Relaxed point defects in SiC (F-43m)

Each is one defect in a periodic cell, named by the atoms that it adds and removes. Nearby atoms may have rearranged, and its site needn't be the most stable one. Unless it was free, the lattice is the bulk crystal's, which may come from another functional.

One interstitial Al atom (AlC36Si36, charge +1), loosely relaxed in r2SCAN:
73
Lattice="0 -4.3563 8.7126 8.7126 0 4.3563 -4.3563 8.7126 0" pbc="T T T"
C 1.081 1.074 1.073
C -1.086 3.283 1.056
Si 0.012 2.196 2.133
Si -2.171 4.376 2.134
Si 2.176 -0.007 2.156
Si 0.012 6.544 2.175
C 1.111 -1.121 3.22
C -1.095 1.087 3.231
C 1.084 3.26 3.248
C 3.212 1.048 3.284
C -1.088 5.435 3.257
C 3.282 5.435 3.253
C 1.091 7.622 3.271
Si 0.064 -0.036 4.223
Si 2.159 2.191 4.344
Si 0.014 4.345 4.329
Si -2.172 6.52 4.345
Si 2.18 6.531 4.34
Si 4.35 -0.011 4.356
Si 6.536 2.168 4.352
Si 4.351 4.353 4.352
C 3.245 -1.095 5.427
C 5.44 1.087 5.434
C 3.25 3.27 5.437
C -3.267 5.446 5.431
C 1.088 5.428 5.424
C 5.458 5.45 5.412
C 3.271 7.615 5.422
C 1.03 1.102 5.458
C -1.074 3.22 5.455
Al -1.269 0.899 5.949
Si 0.004 -2.177 6.531
Si 2.165 -0.014 6.526
Si 6.513 -0.021 6.485
Si 4.338 2.172 6.502
Si -2.192 4.349 6.534
Si 2.226 4.406 6.521
Si -0.019 6.519 6.491
Si 4.362 6.53 6.496
Si 0.197 2.383 6.657
C 5.427 -1.108 7.539
C 1.076 -1.084 7.608
C 3.26 1.082 7.605
C -3.256 3.261 7.621
C 5.419 3.302 7.57
C -1.089 5.432 7.608
C 3.285 5.475 7.605
C -0.9 1.282 7.729
C 1.216 3.386 7.689
Si 6.499 2.25 8.583
Si 2.149 -2.188 8.69
Si 6.477 -2.186 8.665
Si 4.338 -0.068 8.667
Si 0.034 0.034 8.714
Si -2.148 2.206 8.713
Si 2.223 2.185 8.742
Si 0.002 4.367 8.734
Si 4.35 4.374 8.704
C 5.453 1.103 9.748
C 5.443 -3.305 9.814
C 3.202 -1.112 9.786
C 7.643 -1.083 9.75
C 1.118 1.105 9.816
C -1.086 3.286 9.815
C 3.306 3.266 9.807
Si 5.878 -0.665 10.425
Si 4.26 -2.263 10.883
Si 2.176 0.003 10.88
Si 4.375 2.184 10.9
Si 2.182 4.337 10.887
C 7.621 -3.266 11.963
C 5.344 -1.194 12.045
Si 4.355 4.35 13.052

One interstitial Al atom (AlC72Si72, charge +3), relaxed in r2SCAN:
145
Lattice="-8.7126 -6.5345 6.5345 -8.7126 -6.5345 -6.5345 8.7126 -6.5345 6.5345" pbc="T T T"
Si -8.731 -8.711 -4.33
Si -6.538 -6.515 -4.329
C -9.808 -9.806 -3.26
C -5.446 -9.801 -3.266
C -7.624 -7.624 -3.266
C -5.444 -5.438 -3.261
Si -13.053 -10.863 -2.181
Si -10.892 -8.712 -2.179
Si -6.535 -8.712 -2.178
Si -8.709 -6.533 -2.179
Si -4.36 -6.533 -2.178
C -9.797 -11.972 -1.084
C -14.139 -11.946 -1.069
C -11.975 -9.794 -1.085
C -7.624 -9.8 -1.091
C -3.262 -9.806 -1.097
C -9.808 -7.618 -1.097
C -5.446 -7.623 -1.091
C -3.274 -5.452 -1.084
Si -13.057 -13.054 0.015
Si -0.028 -13.041 0.027
Si -10.892 -10.889 -0.002
Si -6.539 -10.909 -0.028
Si -2.178 -10.888 -0.002
Si -8.731 -8.714 -0.028
Si -4.339 -8.71 -0.027
Si -6.532 -6.515 -0.027
Si -2.179 -6.535 -0.002
Si -4.359 -4.351 -0.005
Si -0.014 -4.371 0.014
Si -2.207 -2.175 0.017
C -9.796 -14.152 1.096
C -14.138 -14.137 1.123
C -11.977 -11.974 1.094
C -7.618 -11.976 1.091
C -3.264 -11.984 1.084
C 1.094 -11.983 1.086
C -9.8 -9.793 1.092
C -5.426 -9.822 1.055
C -1.083 -9.806 1.082
C -7.644 -7.603 1.056
C -3.27 -7.631 1.092
C 1.087 -7.63 1.096
C -1.093 -5.45 1.094
C -5.451 -5.447 1.09
C -3.274 -3.272 1.095
C 1.069 -3.287 1.122
C -1.087 -1.097 1.086
Si -6.535 -8.712 1.98
Si -4.329 -6.505 2.15
Si -13.052 -15.249 2.206
Si -10.891 -13.07 2.18
Si -6.538 -13.096 2.158
Si -2.178 -13.07 2.179
Si -13.074 -10.886 2.182
Si -8.741 -10.918 2.15
Si -4.343 -10.904 2.164
Si 0.002 -10.887 2.181
Si -10.919 -8.713 2.161
Si -2.15 -8.71 2.161
Si 2.178 -8.713 2.186
Si 0.004 -6.539 2.183
Si -2.178 -4.354 2.179
Si 2.181 -4.375 2.205
C -5.427 -12.012 3.246
C -3.234 -9.822 3.247
C -9.834 -7.602 3.247
C -9.807 -16.328 3.262
C -5.446 -16.333 3.267
C -11.974 -14.152 3.275
C -7.624 -14.159 3.268
C -3.262 -14.164 3.262
C -9.799 -11.976 3.275
C -1.083 -11.986 3.262
C -11.981 -9.8 3.268
C -7.626 -9.803 3.266
C 1.089 -9.802 3.267
C -5.444 -7.621 3.264
C -1.089 -7.624 3.269
C 3.266 -7.622 3.267
C 1.087 -5.451 3.274
C -3.27 -5.447 3.275
Si -8.73 -17.398 4.357
Si -10.891 -15.247 4.356
Si -6.535 -15.246 4.356
Si -8.73 -13.096 4.354
Si -4.34 -13.095 4.357
Si -6.535 -11.088 4.357
Si -10.919 -10.907 4.354
Si -2.15 -10.908 4.359
Si 2.178 -10.882 4.356
Si -8.91 -8.712 4.357
Al -6.534 -8.712 4.356
Si -4.16 -8.712 4.356
Si 0.006 -8.712 4.356
Si 4.35 -8.712 4.356
Si -2.152 -6.516 4.354
Si 2.178 -6.542 4.356
Si -6.534 -6.336 4.356
Si 0.002 -4.357 4.357
Si 4.353 -4.357 4.355
C -7.624 -16.334 5.444
C -5.445 -14.159 5.444
C -3.27 -11.976 5.437
C 1.087 -11.973 5.439
C -5.444 -9.803 5.447
C -1.089 -9.8 5.445
C 3.267 -9.801 5.445
C -7.625 -7.621 5.447
C 1.089 -7.622 5.446
C 5.444 -7.623 5.444
C 3.268 -5.451 5.439
C -9.808 -14.165 5.451
C -7.643 -12.013 5.466
C -9.835 -9.822 5.466
C -3.236 -7.602 5.465
Si -8.71 -15.247 6.535
Si -4.36 -15.246 6.535
Si -2.179 -13.07 6.533
Si 0.004 -10.886 6.53
Si 2.178 -8.711 6.526
Si 0.002 -6.537 6.531
Si 4.351 -6.537 6.53
Si -6.539 -17.397 6.553
Si -6.531 -13.097 6.554
Si -4.329 -10.918 6.562
Si -2.151 -8.713 6.551
Si -6.535 -8.712 6.732
C -5.444 -16.329 7.63
C -3.274 -14.152 7.616
C -5.451 -11.977 7.621
C -1.093 -11.974 7.617
C -3.27 -9.793 7.621
C 1.087 -9.794 7.616
C 3.269 -7.629 7.616
Si -4.359 -13.072 8.717
Si -0.014 -13.054 8.698
Si -2.178 -10.889 8.714
Si 2.181 -10.862 8.693
Si 0.003 -8.711 8.711
Si 4.353 -8.712 8.711
C -3.274 -11.972 9.796
C 1.07 -11.946 9.78
Si -2.207 -13.05 10.893
C -1.087 -11.982 11.972

One interstitial Al atom (AlC72Si72, charge +2, atomic moments summing to 0.2 μB), relaxed in r2SCAN:
145
Lattice="-8.7126 -6.5345 6.5345 -8.7126 -6.5345 -6.5345 8.7126 -6.5345 6.5345" pbc="T T T"
Si -8.729 -8.711 -4.333
Si -6.538 -6.516 -4.332
C -9.807 -9.806 -3.261
C -7.624 -7.624 -3.267
C -5.444 -5.438 -3.262
Si -13.053 -10.864 -2.182
Si -10.89 -8.712 -2.179
Si -6.535 -8.712 -2.179
Si -8.709 -6.534 -2.179
Si -4.361 -6.533 -2.178
C -9.796 -11.972 -1.085
C -14.138 -11.944 -1.069
C -11.974 -9.794 -1.086
C -7.624 -9.801 -1.092
C -3.264 -9.806 -1.096
C -9.807 -7.618 -1.096
C -5.447 -7.623 -1.091
C -3.274 -5.452 -1.085
Si -13.058 -13.054 0.012
Si -0.026 -13.043 0.024
Si -10.892 -10.888 -0.002
Si -6.539 -10.908 -0.025
Si -2.18 -10.888 -0.002
Si -8.729 -8.715 -0.025
Si -4.341 -8.71 -0.025
Si 0.002 -8.713 0
Si -6.533 -6.517 -0.024
Si -2.179 -6.536 -0.002
Si -4.359 -4.352 -0.004
Si -0.013 -4.37 0.011
Si -2.204 -2.175 0.015
C -9.797 -14.152 1.094
C -14.138 -14.137 1.121
C -11.977 -11.974 1.093
C -7.619 -11.977 1.091
C -3.264 -11.984 1.084
C 1.094 -11.982 1.086
C -9.801 -9.794 1.092
C -5.426 -9.823 1.056
C -1.084 -9.807 1.083
C -7.645 -7.604 1.058
C -3.27 -7.63 1.092
C 1.087 -7.63 1.095
C -1.093 -5.451 1.092
C -5.451 -5.446 1.09
C -3.274 -3.271 1.094
C 1.068 -3.287 1.119
C -1.088 -1.096 1.086
Si -6.535 -8.714 1.983
Si -13.054 -15.249 2.202
Si -10.892 -13.07 2.179
Si -6.539 -13.094 2.16
Si -2.178 -13.07 2.179
Si -13.073 -10.886 2.181
Si -8.739 -10.916 2.153
Si -4.344 -10.904 2.165
Si 0.002 -10.887 2.181
Si -10.915 -8.713 2.162
Si -2.154 -8.71 2.162
Si 2.178 -8.713 2.185
Si -4.331 -6.508 2.152
Si 0.003 -6.538 2.181
Si -2.178 -4.354 2.178
Si 2.18 -4.373 2.201
C -5.426 -12.012 3.246
C -3.234 -9.823 3.247
C -9.835 -7.601 3.248
C -9.808 -16.328 3.262
C -5.446 -16.333 3.267
C -11.976 -14.153 3.274
C -7.624 -14.16 3.267
C -3.262 -14.164 3.262
C -9.801 -11.978 3.273
C -1.082 -11.987 3.263
C -11.981 -9.8 3.267
C -7.627 -9.805 3.265
C 1.089 -9.802 3.267
C -5.443 -7.621 3.264
C -1.089 -7.624 3.268
C 3.266 -7.623 3.266
C 1.087 -5.451 3.272
C -3.269 -5.446 3.273
C 3.266 -3.267 3.268
Si -8.729 -17.4 4.357
Si -10.892 -15.247 4.356
Si -6.535 -15.246 4.356
Si -8.73 -13.094 4.353
Si -4.341 -13.093 4.357
Si -6.536 -11.087 4.357
Si -10.917 -10.907 4.353
Si -2.152 -10.908 4.359
Si 2.178 -10.883 4.356
Si -8.908 -8.712 4.357
Al -6.535 -8.713 4.356
Si -4.162 -8.713 4.355
Si 0.005 -8.712 4.356
Si 4.35 -8.712 4.356
Si -2.154 -6.517 4.353
Si 2.177 -6.541 4.356
Si -6.534 -6.337 4.355
Si 0.002 -4.357 4.356
Si 4.352 -4.356 4.355
C -7.625 -16.334 5.444
C -9.809 -14.165 5.45
C -5.445 -14.16 5.444
C -3.269 -11.979 5.438
C 1.087 -11.973 5.44
C -5.443 -9.805 5.447
C -1.089 -9.8 5.445
C 3.266 -9.801 5.445
C -7.626 -7.62 5.447
C 1.088 -7.622 5.445
C 5.444 -7.623 5.445
C 3.268 -5.451 5.439
C -7.644 -12.015 5.466
C -9.836 -9.823 5.465
C -3.236 -7.601 5.464
Si -4.359 -15.246 6.535
Si -2.178 -13.07 6.533
Si 0.003 -10.886 6.531
Si -2.155 -8.713 6.549
Si 2.177 -8.711 6.527
Si 0.001 -6.537 6.531
Si 4.352 -6.537 6.531
Si -6.538 -17.399 6.551
Si -6.531 -13.095 6.552
Si -4.331 -10.916 6.559
Si -6.534 -8.712 6.728
C -5.444 -16.329 7.629
C -3.273 -14.153 7.617
C -5.451 -11.978 7.621
C -1.093 -11.974 7.619
C -3.27 -9.794 7.621
C 1.086 -9.794 7.617
C 3.268 -7.629 7.617
Si -4.359 -13.072 8.716
Si -0.013 -13.055 8.7
Si -2.178 -10.889 8.714
Si 2.181 -10.864 8.694
Si 0.001 -8.711 8.711
Si 4.353 -8.712 8.711
C -3.274 -11.972 9.797
C 1.069 -11.946 9.779
Si -2.205 -13.051 10.893
C -1.088 -11.98 11.973
